Relaxed structures from a DFT study of cyclo[CH2CH2CH2CHCH] adsorbed on Si-terminated ZrSi2(021) (axes c < a < b)

They can include metastable forms and reference structures, such as a clean host or a free molecule. Learned potentials proposed many of the starting structures, and made any amorphous part.

A slab (C5H8Si36Zr18), relaxed in rev-vdW-DF2 with the first 30 atoms held:
67
Lattice="9.9472 0 0 -3.7619 9.2084 0 0 0 27.5" pbc="T T F"
Si 2.498 0.55 6
Si 4.559 3.619 6
Si 6.621 6.689 6
Si 7.399 1.712 6.352
Si -0.487 4.781 6.352
Si 1.575 7.851 6.352
Zr 9.669 0.187 7.045
Zr 1.783 3.256 7.045
Zr 3.845 6.326 7.045
Zr 4.782 1.242 7.301
Zr 6.844 4.311 7.301
Zr -1.041 7.381 7.301
Si -0.833 2.787 7.993
Si 1.229 5.856 7.993
Si 3.291 8.926 7.993
Si 2.007 0.879 8.345
Si 4.068 3.949 8.345
Si 6.13 7.018 8.345
Si 5.917 2.707 9.291
Si -1.969 5.777 9.291
Si 0.093 8.846 9.291
Si 8.756 0.8 9.642
Si 0.871 3.869 9.642
Si 2.932 6.939 9.642
Zr 3.141 2.345 10.335
Zr 5.202 5.414 10.335
Zr -2.683 8.484 10.335
Zr 6.14 0.33 10.591
Zr 8.202 3.4 10.591
Zr 0.316 6.469 10.591
Si 0.49 1.871 11.254
Si 2.577 4.978 11.254
Si 4.633 8.024 11.29
Si 5.444 3.042 11.639
Si -0.396 9.157 11.64
Si -2.486 6.124 11.678
Si 7.273 1.812 12.58
Si -0.657 4.896 12.589
Si 1.434 7.929 12.58
Si 2.24 2.95 12.837
Si 4.334 5.992 13.093
Si -3.546 9.07 13.094
Zr 4.643 1.336 13.563
Zr 6.629 4.445 13.672
Zr -1.246 7.53 13.672
Zr -0.363 2.515 13.818
Zr 1.659 5.524 13.819
Zr 3.75 8.617 13.871
Si 2.022 1.122 14.421
Si 3.851 3.845 14.418
Si 5.962 7.132 14.596
Si 7.066 1.954 14.923
Si -0.875 5.042 14.926
Si 1.226 8.068 14.923
C 1.742 2.33 15.975
H 0.67 2.657 16.049
C 2.625 3.656 15.97
H 1.908 4.519 16.034
H 4.251 1.632 16.941
H 2.057 0.509 17.217
H 4.417 4.093 17.216
C 2.11 1.606 17.301
C 3.431 3.61 17.298
C 3.518 2.116 17.615
H 1.416 1.911 18.104
H 2.873 4.128 18.097
H 3.831 1.91 18.649

A slab (C5H8Si36Zr18), relaxed in rev-vdW-DF2 with the first 30 atoms held:
67
Lattice="9.9472 0 0 -3.7619 9.2084 0 0 0 27.5" pbc="T T F"
Si 2.498 0.55 6
Si 4.559 3.619 6
Si 6.621 6.689 6
Si 7.399 1.712 6.352
Si -0.487 4.781 6.352
Si 1.575 7.851 6.352
Zr 9.669 0.187 7.045
Zr 1.783 3.256 7.045
Zr 3.845 6.326 7.045
Zr 4.782 1.242 7.301
Zr 6.844 4.311 7.301
Zr -1.041 7.381 7.301
Si -0.833 2.787 7.993
Si 1.229 5.856 7.993
Si 3.291 8.926 7.993
Si 2.007 0.879 8.345
Si 4.068 3.949 8.345
Si 6.13 7.018 8.345
Si 5.917 2.707 9.291
Si -1.969 5.777 9.291
Si 0.093 8.846 9.291
Si 8.756 0.8 9.642
Si 0.871 3.869 9.642
Si 2.932 6.939 9.642
Zr 3.141 2.345 10.335
Zr 5.202 5.414 10.335
Zr -2.683 8.484 10.335
Zr 6.14 0.33 10.591
Zr 8.202 3.4 10.591
Zr 0.316 6.469 10.591
Si 0.514 1.906 11.254
Si 2.571 4.954 11.29
Si 4.615 8.012 11.254
Si -2.457 6.086 11.639
Si -0.378 9.181 11.639
Si 5.401 3.054 11.678
Si 7.229 1.825 12.588
Si -0.626 4.859 12.58
Si 1.451 7.951 12.58
Si -3.578 9.085 12.844
Si 2.272 2.921 13.094
Si 4.341 6.001 13.094
Zr -1.181 7.475 13.557
Zr 4.569 1.375 13.672
Zr 6.64 4.459 13.672
Zr -0.402 2.455 13.818
Zr 3.761 8.652 13.818
Zr 1.689 5.547 13.871
Si 1.8 0.78 14.426
Si 6.144 7.247 14.426
Si 3.901 4.061 14.595
Si 7.014 1.97 14.925
Si -0.836 5.002 14.923
Si 1.238 8.09 14.923
C 0.566 0.583 15.96
H -0.176 1.43 16.011
C 5.859 8.464 15.96
H 4.794 8.831 16.01
H 2.266 0.074 17.24
H 6.971 7.081 17.24
C 1.287 0.577 17.331
C 6.136 7.798 17.331
H 1.475 1.599 17.692
H 5.26 7.239 17.692
C -3.391 8.959 18.239
H 9.434 0.345 18.53
H -2.89 8.622 19.159

A slab (C5H8Si36Zr18), relaxed in rev-vdW-DF2 with the first 30 atoms held:
67
Lattice="9.9472 0 0 -3.7619 9.2084 0 0 0 27.5" pbc="T T F"
Si 2.498 0.55 6
Si 4.559 3.619 6
Si 6.621 6.689 6
Si 7.399 1.712 6.352
Si -0.487 4.781 6.352
Si 1.575 7.851 6.352
Zr 9.669 0.187 7.045
Zr 1.783 3.256 7.045
Zr 3.845 6.326 7.045
Zr 4.782 1.242 7.301
Zr 6.844 4.311 7.301
Zr -1.041 7.381 7.301
Si -0.833 2.787 7.993
Si 1.229 5.856 7.993
Si 3.291 8.926 7.993
Si 2.007 0.879 8.345
Si 4.068 3.949 8.345
Si 6.13 7.018 8.345
Si 5.917 2.707 9.291
Si -1.969 5.777 9.291
Si 0.093 8.846 9.291
Si 8.756 0.8 9.642
Si 0.871 3.869 9.642
Si 2.932 6.939 9.642
Zr 3.141 2.345 10.335
Zr 5.202 5.414 10.335
Zr -2.683 8.484 10.335
Zr 6.14 0.33 10.591
Zr 8.202 3.4 10.591
Zr 0.316 6.469 10.591
Si 0.512 1.897 11.278
Si 2.571 4.955 11.296
Si 4.623 8.017 11.278
Si -2.467 6.095 11.63
Si -0.39 9.187 11.63
Si 5.394 3.058 11.667
Si 7.226 1.828 12.566
Si -0.643 4.876 12.58
Si 1.428 7.96 12.58
Si -3.569 9.079 12.938
Si 2.262 2.943 13.089
Si 4.316 6.002 13.089
Zr -1.198 7.487 13.539
Zr 4.555 1.388 13.646
Zr 6.623 4.467 13.646
Zr -0.421 2.49 13.809
Zr 3.721 8.656 13.809
Zr 1.671 5.56 13.877
Si 1.821 0.816 14.463
Si 6.119 7.215 14.463
Si 3.888 4.07 14.586
Si 7.01 1.974 14.891
Si -0.874 5.031 14.918
Si 1.198 8.115 14.918
C 1.149 0.189 16.211
C 6.445 8.076 16.211
H -0.32 1.84 16.335
H 4.364 8.816 16.333
H -2.942 7.314 16.78
H -1.695 9.166 16.779
C 0.327 1.229 17.005
C 5.171 8.446 17.003
H 0.969 1.94 17.546
H 4.753 7.583 17.542
C 9.349 0.403 17.907
H 8.491 0.981 18.286
H 9.912 0.023 18.777

A slab (C5H8Si36Zr18), relaxed in rev-vdW-DF2 with the first 30 atoms held:
67
Lattice="9.9472 0 0 -3.7619 9.2084 0 0 0 27.5" pbc="T T F"
Si 2.498 0.55 6
Si 4.559 3.619 6
Si 6.621 6.689 6
Si 7.399 1.712 6.352
Si -0.487 4.781 6.352
Si 1.575 7.851 6.352
Zr 9.669 0.187 7.045
Zr 1.783 3.256 7.045
Zr 3.845 6.326 7.045
Zr 4.782 1.242 7.301
Zr 6.844 4.311 7.301
Zr -1.041 7.381 7.301
Si -0.833 2.787 7.993
Si 1.229 5.856 7.993
Si 3.291 8.926 7.993
Si 2.007 0.879 8.345
Si 4.068 3.949 8.345
Si 6.13 7.018 8.345
Si 5.917 2.707 9.291
Si -1.969 5.777 9.291
Si 0.093 8.846 9.291
Si 8.756 0.8 9.642
Si 0.871 3.869 9.642
Si 2.932 6.939 9.642
Zr 3.141 2.345 10.335
Zr 5.202 5.414 10.335
Zr -2.683 8.484 10.335
Zr 6.14 0.33 10.591
Zr 8.202 3.4 10.591
Zr 0.316 6.469 10.591
Si 0.524 1.892 11.296
Si 2.577 4.963 11.266
Si 4.632 8.029 11.265
Si 5.409 3.061 11.663
Si -2.481 6.109 11.652
Si -0.406 9.186 11.652
Si 7.237 1.826 12.591
Si -0.648 4.875 12.588
Si 1.397 7.971 12.599
Si 2.274 2.971 13.002
Si 4.321 6.025 12.952
Si -3.641 9.015 12.952
Zr 4.585 1.409 13.641
Zr 6.63 4.467 13.65
Zr -1.29 7.516 13.616
Zr 1.673 5.574 13.843
Zr 3.706 8.62 13.848
Zr -0.388 2.469 13.896
Si 1.927 0.955 14.425
Si 3.938 4.171 14.492
Si 5.908 7.113 14.521
Si 7.013 1.953 14.93
Si -0.846 5.046 14.919
Si 1.165 8.097 14.94
C 0.9 1.67 16.005
H 0.454 2.697 16.03
C 2.379 1.637 16.266
H 2.916 2.592 16.266
H 9.373 0.091 16.527
H -2.225 8.129 16.669
C 0.263 0.653 16.964
H 3.597 0.073 17.212
C 2.664 0.64 17.369
C -2.342 8.95 17.401
H -0.134 1.221 17.826
H 2.775 1.194 18.32
H -2.517 8.483 18.38

A slab (C5H8Si36Zr18), relaxed in rev-vdW-DF2 with the first 30 atoms held:
67
Lattice="9.9472 0 0 -3.7619 9.2084 0 0 0 27.5" pbc="T T F"
Si 2.498 0.55 6
Si 4.559 3.619 6
Si 6.621 6.689 6
Si 7.399 1.712 6.352
Si -0.487 4.781 6.352
Si 1.575 7.851 6.352
Zr 9.669 0.187 7.045
Zr 1.783 3.256 7.045
Zr 3.845 6.326 7.045
Zr 4.782 1.242 7.301
Zr 6.844 4.311 7.301
Zr -1.041 7.381 7.301
Si -0.833 2.787 7.993
Si 1.229 5.856 7.993
Si 3.291 8.926 7.993
Si 2.007 0.879 8.345
Si 4.068 3.949 8.345
Si 6.13 7.018 8.345
Si 5.917 2.707 9.291
Si -1.969 5.777 9.291
Si 0.093 8.846 9.291
Si 8.756 0.8 9.642
Si 0.871 3.869 9.642
Si 2.932 6.939 9.642
Zr 3.141 2.345 10.335
Zr 5.202 5.414 10.335
Zr -2.683 8.484 10.335
Zr 6.14 0.33 10.591
Zr 8.202 3.4 10.591
Zr 0.316 6.469 10.591
Si 0.512 1.899 11.262
Si 2.579 4.977 11.288
Si 4.641 8.023 11.291
Si -2.479 6.115 11.647
Si -0.405 9.182 11.644
Si 5.402 3.06 11.661
Si 7.229 1.828 12.576
Si -0.666 4.901 12.592
Si 1.4 7.968 12.596
Si -3.574 9.078 12.93
Si 4.262 5.986 12.984
Si 2.276 2.986 13.054
Zr 4.572 1.401 13.641
Zr 6.598 4.479 13.646
Zr -1.255 7.502 13.622
Zr -0.41 2.497 13.784
Zr 3.725 8.64 13.842
Zr 1.651 5.568 13.879
Si 1.877 0.953 14.368
Si 3.897 4.121 14.575
Si 6.05 7.273 14.565
Si 7.037 1.961 14.907
Si -0.893 4.997 14.932
Si 1.199 8.124 14.935
H -1.684 7.707 15.842
C -2.757 8.07 15.973
C 1.105 0.411 16.067
H 0.081 0.818 16.205
H 2.991 0.535 17.137
C 1.913 0.62 17.358
C -3.07 7.659 17.428
H 7.152 6.613 17.63
H 5.791 7.752 17.591
H 1.749 1.619 17.787
C -2.292 8.677 18.306
H -1.417 8.205 18.776
H -2.931 9.052 19.118
